Relaxed structures: Im-3m Mo(110) on C2/m Nb6C5(110)

4 cells of Mo(110) on 1 of Nb6C5(110), with [1-11] along [001]; the film is strained by +4.8% and +0.3% in the plane and −2.0% along its normal. The learned potential PET-MAD placed the film on the substrate, for up to three pairs of terminations. DFT then relaxed up to 6 Å on each side of the interface, with the rest of the substrate held and the rest of the film rigid, and the same atoms of each slab alone.

The interface (15 C, 24 Mo and 18 Nb atoms), relaxed in r2SCAN+rVV10:
57
Lattice="5.4692 0 0 -0.9225 5.3934 0 0 0 38.4" pbc="T T F"
Nb 2.687 3.994 6.701
C 1.834 2.163 6.977
Nb 0.905 0.193 7.477
C 4.455 3.561 7.59
Nb 3.568 1.617 8.185
C 1.754 4.917 8.394
Nb 0.793 2.921 8.705
C -0.022 0.915 9.169
Nb 3.472 4.355 9.566
C 2.681 2.312 9.944
Nb 1.798 0.401 10.34
Nb 4.545 1.613 11.084
C 2.695 5.104 11.473
Nb 1.898 3.049 11.902
C 0.89 1.096 12.226
Nb 4.53 4.525 12.68
C 3.624 2.466 12.973
Nb 2.719 0.408 13.265
C 0.89 3.837 13.719
Nb -0.118 1.883 14.044
C 3.623 5.246 14.487
Nb 2.71 3.339 14.881
Nb -0.031 4.52 15.615
C 4.532 2.652 16.023
Nb 3.733 0.637 16.363
C 1.822 4.034 16.747
Nb 0.887 2.107 17.301
C 0.036 0.031 17.421
Nb 3.641 3.397 17.947
C 2.687 1.448 18.304
Nb 0.901 4.852 18.486
Nb 4.533 0.794 19.152
C -0.002 2.862 19.282
Mo 1.734 2.007 20.229
Mo -0.196 4.592 20.974
Mo 2.527 4.599 21.034
Mo 4.344 2.162 21.217
Mo 2.515 0.681 23.091
Mo 5.298 0.684 23.14
Mo 0.703 3.367 23.16
Mo 3.38 3.368 23.188
Mo 1.606 2.014 25.305
Mo 4.338 2.01 25.314
Mo -0.22 4.713 25.301
Mo 2.515 4.728 25.305
Mo 2.516 0.676 27.485
Mo 5.25 0.676 27.485
Mo 0.687 3.373 27.485
Mo 3.422 3.373 27.485
Mo 1.601 2.027 29.68
Mo 4.335 2.027 29.68
Mo -0.228 4.724 29.68
Mo 2.507 4.724 29.68
Mo 2.514 0.678 31.733
Mo 5.249 0.678 31.733
Mo 0.686 3.375 31.733
Mo 3.42 3.375 31.733

The slab of C2/m Nb6C5(110) alone (15 C and 18 Nb atoms), relaxed in r2SCAN+rVV10:
33
Lattice="5.4692 0 0 -0.9225 5.3934 0 0 0 25.6" pbc="T T F"
Nb 2.687 3.994 6.527
C 1.834 2.163 6.804
Nb 0.905 0.193 7.304
C 4.455 3.561 7.417
Nb 3.568 1.617 8.011
C 1.754 4.917 8.221
Nb 0.793 2.921 8.532
C -0.022 0.915 8.996
Nb 3.472 4.355 9.392
C 2.681 2.312 9.771
Nb 1.798 0.401 10.166
Nb 4.545 1.613 10.91
C 2.695 5.104 11.299
Nb 1.898 3.049 11.728
C 0.89 1.096 12.053
Nb 4.53 4.525 12.506
C 3.624 2.466 12.799
Nb 2.719 0.408 13.092
C 0.89 3.837 13.545
Nb -0.118 1.883 13.87
C 3.63 5.228 14.302
Nb 2.716 3.325 14.701
Nb -0.014 4.528 15.448
C 4.571 2.623 15.826
Nb 3.782 0.578 16.217
C 1.806 4.017 16.598
Nb 0.972 2.014 17.077
C 0.029 0.002 17.378
Nb 3.657 3.321 17.613
C 2.794 1.368 18.186
Nb 0.885 4.751 18.284
C -0.06 2.756 18.8
Nb 4.556 0.931 19.07

The strained slab of Im-3m Mo(110) alone (24 Mo atoms), relaxed in r2SCAN+rVV10:
24
Lattice="5.4692 0 0 -0.9225 5.3934 0 0 0 24" pbc="T T F"
Mo 1.624 2.011 6.632
Mo 4.359 2.011 6.632
Mo -0.204 4.707 6.632
Mo 2.53 4.707 6.632
Mo 2.539 0.663 8.697
Mo 5.273 0.663 8.697
Mo 0.71 3.359 8.697
Mo 3.445 3.359 8.697
Mo 1.624 2.011 10.895
Mo 4.358 2.011 10.895
Mo -0.205 4.708 10.895
Mo 2.53 4.708 10.895
Mo 2.538 0.663 13.077
Mo 5.272 0.663 13.077
Mo 0.709 3.36 13.077
Mo 3.444 3.36 13.077
Mo 1.623 2.015 15.273
Mo 4.357 2.015 15.273
Mo -0.206 4.711 15.273
Mo 2.529 4.711 15.273
Mo 2.536 0.666 17.325
Mo 5.271 0.666 17.325
Mo 0.708 3.362 17.325
Mo 3.442 3.362 17.325

The interface (15 C, 24 Mo and 18 Nb atoms), relaxed in r2SCAN+rVV10:
57
Lattice="5.4692 0 0 -0.9225 5.3934 0 0 0 38.4" pbc="T T F"
Nb 4.526 2.444 6.645
C 3.71 0.598 6.889
Nb 1.835 4.096 7.343
C 0.839 2.001 7.5
Nb 4.527 5.385 7.998
C 3.578 3.376 8.287
Nb 2.537 1.424 8.623
C 0.897 4.776 9.065
Nb -0.061 2.883 9.467
Nb 2.701 4.079 10.222
C 1.778 2.17 10.575
Nb 0.966 0.13 11.007
C 4.514 3.557 11.351
Nb 3.607 1.598 11.799
C 1.779 4.933 12.092
Nb 0.874 2.874 12.385
C -0.033 0.91 12.838
Nb 3.506 4.349 13.163
C 2.702 2.309 13.6
Nb 1.796 0.41 13.98
Nb 4.527 1.589 14.737
C 2.692 5.092 15.12
Nb 1.9 3.061 15.547
C 0.889 1.091 15.852
Nb 4.509 4.535 16.342
C 3.614 2.488 16.637
Nb 2.695 0.426 16.95
C 0.896 3.844 17.376
Nb -0.077 1.897 17.667
C 3.587 5.23 18.151
Nb 2.712 3.25 18.543
Nb -0.036 4.623 19.172
C 4.694 2.573 19.599
Mo 3.795 0.687 19.899
Mo 1.008 1.978 20.722
Mo 3.793 3.3 21.24
Mo 1.282 4.529 21.327
Mo 2.877 1.232 23.071
Mo -0.054 2.537 23.157
Mo -0.551 5.27 23.187
Mo 2.456 3.878 23.37
Mo 4.38 0.546 25.337
Mo 1.411 1.86 25.37
Mo 3.924 3.212 25.396
Mo 0.927 4.588 25.359
Mo 2.896 1.199 27.542
Mo -0.069 2.548 27.542
Mo 2.435 3.896 27.542
Mo -0.53 5.245 27.542
Mo 4.382 0.525 29.737
Mo 1.417 1.873 29.737
Mo 3.921 3.222 29.737
Mo 0.956 4.57 29.737
Mo 2.899 1.198 31.79
Mo -0.066 2.547 31.79
Mo 2.438 3.895 31.79
Mo -0.527 5.243 31.79

The slab of C2/m Nb6C5(110) alone (15 C and 18 Nb atoms), relaxed in r2SCAN+rVV10:
33
Lattice="5.4692 0 0 -0.9225 5.3934 0 0 0 25.92" pbc="T T F"
Nb 4.526 2.444 6.532
C 3.71 0.598 6.776
Nb 1.835 4.096 7.23
C 0.839 2.001 7.387
Nb 4.527 5.385 7.886
C 3.578 3.376 8.174
Nb 2.537 1.424 8.51
C 0.897 4.776 8.952
Nb -0.061 2.883 9.355
Nb 2.701 4.079 10.109
C 1.778 2.17 10.462
Nb 0.966 0.13 10.894
C 4.514 3.557 11.238
Nb 3.607 1.598 11.686
C 1.779 4.933 11.979
Nb 0.874 2.874 12.272
C -0.033 0.91 12.725
Nb 3.506 4.349 13.05
C 2.702 2.309 13.487
Nb 1.796 0.41 13.867
Nb 4.53 1.606 14.621
C 2.69 5.09 14.994
Nb 1.863 3.04 15.43
C 0.895 1.081 15.765
Nb 4.553 4.5 16.14
C 3.619 2.466 16.539
Nb 2.753 0.398 16.801
C 0.891 3.841 17.299
Nb -0.088 1.852 17.605
C 3.679 5.204 18.038
Nb 2.811 3.298 18.304
Nb -0.095 4.531 19.015
C 4.507 2.819 19.383

The interface (15 C, 24 Mo and 18 Nb atoms), relaxed in r2SCAN+rVV10:
57
Lattice="5.4692 0 0 -0.9225 5.3934 0 0 0 38.4" pbc="T T F"
C 0.886 4.554 6.505
Nb 0.043 2.857 6.893
Nb 2.582 4.113 7.604
C 1.756 2.194 7.849
Nb 0.955 0.151 8.301
C 4.516 3.552 8.578
Nb 3.569 1.61 9.089
C 1.766 4.938 9.363
Nb 0.84 2.893 9.766
C -0.04 0.919 10.138
Nb 3.541 4.355 10.463
C 2.703 2.305 10.893
Nb 1.794 0.394 11.277
Nb 4.53 1.595 12.03
C 2.702 5.09 12.41
Nb 1.898 3.049 12.847
C 0.89 1.096 13.172
Nb 4.53 4.525 13.626
C 3.624 2.466 13.918
Nb 2.715 0.403 14.209
C 0.886 3.833 14.67
Nb -0.126 1.881 14.987
C 3.613 5.25 15.446
Nb 2.707 3.328 15.798
Nb -0.038 4.514 16.537
C 4.566 2.624 16.954
Nb 3.736 0.655 17.372
C 1.827 4.014 17.629
Nb 0.866 2.08 18.351
C 5.401 0.079 18.481
Nb 3.593 3.422 18.719
Nb 0.865 4.859 19.297
C 2.706 1.491 19.478
Mo 4.427 0.631 20.413
Mo -0.226 3.236 21.209
Mo 2.503 3.24 21.181
Mo 1.581 0.788 21.406
Mo 3.418 1.995 23.348
Mo 1.619 4.706 23.335
Mo 4.309 4.71 23.286
Mo 0.625 2.007 23.371
Mo 1.58 0.649 25.506
Mo 4.32 0.651 25.493
Mo 2.492 3.348 25.492
Mo -0.247 3.364 25.498
Mo 0.664 2.01 27.675
Mo 3.398 2.01 27.675
Mo 1.57 4.707 27.675
Mo 4.304 4.707 27.675
Mo 1.577 0.665 29.87
Mo 4.312 0.665 29.87
Mo -0.252 3.362 29.87
Mo 2.483 3.362 29.87
Mo 0.662 2.013 31.923
Mo 3.397 2.013 31.923
Mo 1.568 4.71 31.923
Mo 4.303 4.71 31.923

The slab of C2/m Nb6C5(110) alone (15 C and 18 Nb atoms), relaxed in r2SCAN+rVV10:
33
Lattice="5.4692 0 0 -0.9225 5.3934 0 0 0 25.92" pbc="T T F"
C 0.886 4.554 6.53
Nb 0.043 2.857 6.919
Nb 2.582 4.113 7.63
C 1.756 2.194 7.875
Nb 0.955 0.151 8.327
C 4.516 3.552 8.604
Nb 3.569 1.61 9.115
C 1.766 4.938 9.388
Nb 0.84 2.893 9.792
C -0.04 0.919 10.164
Nb 3.541 4.355 10.488
C 2.703 2.305 10.918
Nb 1.794 0.394 11.303
Nb 4.53 1.595 12.056
C 2.702 5.09 12.436
Nb 1.898 3.049 12.873
C 0.89 1.096 13.198
Nb 4.53 4.525 13.651
C 3.624 2.466 13.944
Nb 2.714 0.405 14.234
C 0.885 3.837 14.682
Nb -0.118 1.876 15.011
C 3.615 5.225 15.453
Nb 2.704 3.337 15.837
Nb -0.007 4.51 16.569
C 4.523 2.625 16.97
Nb 3.787 0.578 17.42
C 1.821 4.009 17.748
Nb 0.872 2.025 18.116
C 0.015 0.007 18.558
Nb 3.572 3.277 18.704
C 2.629 1.399 19.183
Nb 0.867 4.944 19.38
